Relaxed structures: KRbSn2O3

In KRbSn2O3, a fraction x of the O atoms was replaced by S. Every composition used one cell of 7 atoms with 3 of these sites, and the atoms and the lattice relaxed.

KRbSn2SO2 (C2/m), unstable to distortion according to a learned potential, relaxed in PBEsol (VASP):
{"group": "C2/m", "cell": {"a": 10.0, "b": 6.288, "c": 6.557, "beta": 118.45}, "sites": [["K", "2a", 0, 0, 0], ["O", "4e", 0.25, 0.25, 0], ["Rb", "2d", 0, 0.5, 0.5], ["S", "2c", 0, 0, 0.5], ["Sn", "4i", 0.2214, 0.5, 0.1766]]}

KRbSn2SO2 (C2/m), unstable to distortion according to a learned potential, relaxed in r2SCAN (VASP):
{"group": "C2/m", "cell": {"a": 10.267, "b": 6.289, "c": 6.545, "beta": 118.7}, "sites": [["K", "2a", 0, 0, 0], ["O", "4e", 0.25, 0.25, 0], ["Rb", "2d", 0, 0.5, 0.5], ["S", "2c", 0, 0, 0.5], ["Sn", "4i", 0.2259, 0.5, 0.1799]]}

KRbSn2S2O (C2/m), unstable to distortion according to a learned potential, relaxed in PBEsol (VASP):
{"group": "C2/m", "cell": {"a": 10.632, "b": 7.515, "c": 6.201, "beta": 120.99}, "sites": [["K", "2a", 0, 0, 0], ["O", "2c", 0, 0, 0.5], ["Rb", "2d", 0, 0.5, 0.5], ["S", "4e", 0.25, 0.25, 0], ["Sn", "4i", 0.2218, 0, 0.7013]]}

KRbSn2S2O (C2/m), unstable to distortion according to a learned potential, relaxed in r2SCAN (VASP):
{"group": "C2/m", "cell": {"a": 10.732, "b": 7.559, "c": 6.294, "beta": 121.82}, "sites": [["K", "2a", 0, 0, 0], ["O", "2c", 0, 0, 0.5], ["Rb", "2d", 0, 0.5, 0.5], ["S", "4e", 0.25, 0.25, 0], ["Sn", "4i", 0.2211, 0, 0.7042]]}

KRbSn2S3 (R-3m), unstable to distortion according to a learned potential, relaxed in PBEsol (VASP):
{"group": "R-3m", "cell": {"a": 7.437, "c": 15.088}, "sites": [["K", "3a", 0, 0, 0], ["Rb", "3b", 0, 0, 0.5], ["S", "9d", 0, 0.5, 0.5], ["Sn", "6c", 0, 0, 0.2528]]}

KRbSn2S3 (R-3m), unstable to distortion according to a learned potential, relaxed in r2SCAN (VASP):
{"group": "R-3m", "cell": {"a": 7.472, "c": 15.275}, "sites": [["K", "3a", 0, 0, 0], ["Rb", "3b", 0, 0, 0.5], ["S", "9d", 0, 0.5, 0.5], ["Sn", "6c", 0, 0, 0.2515]]}
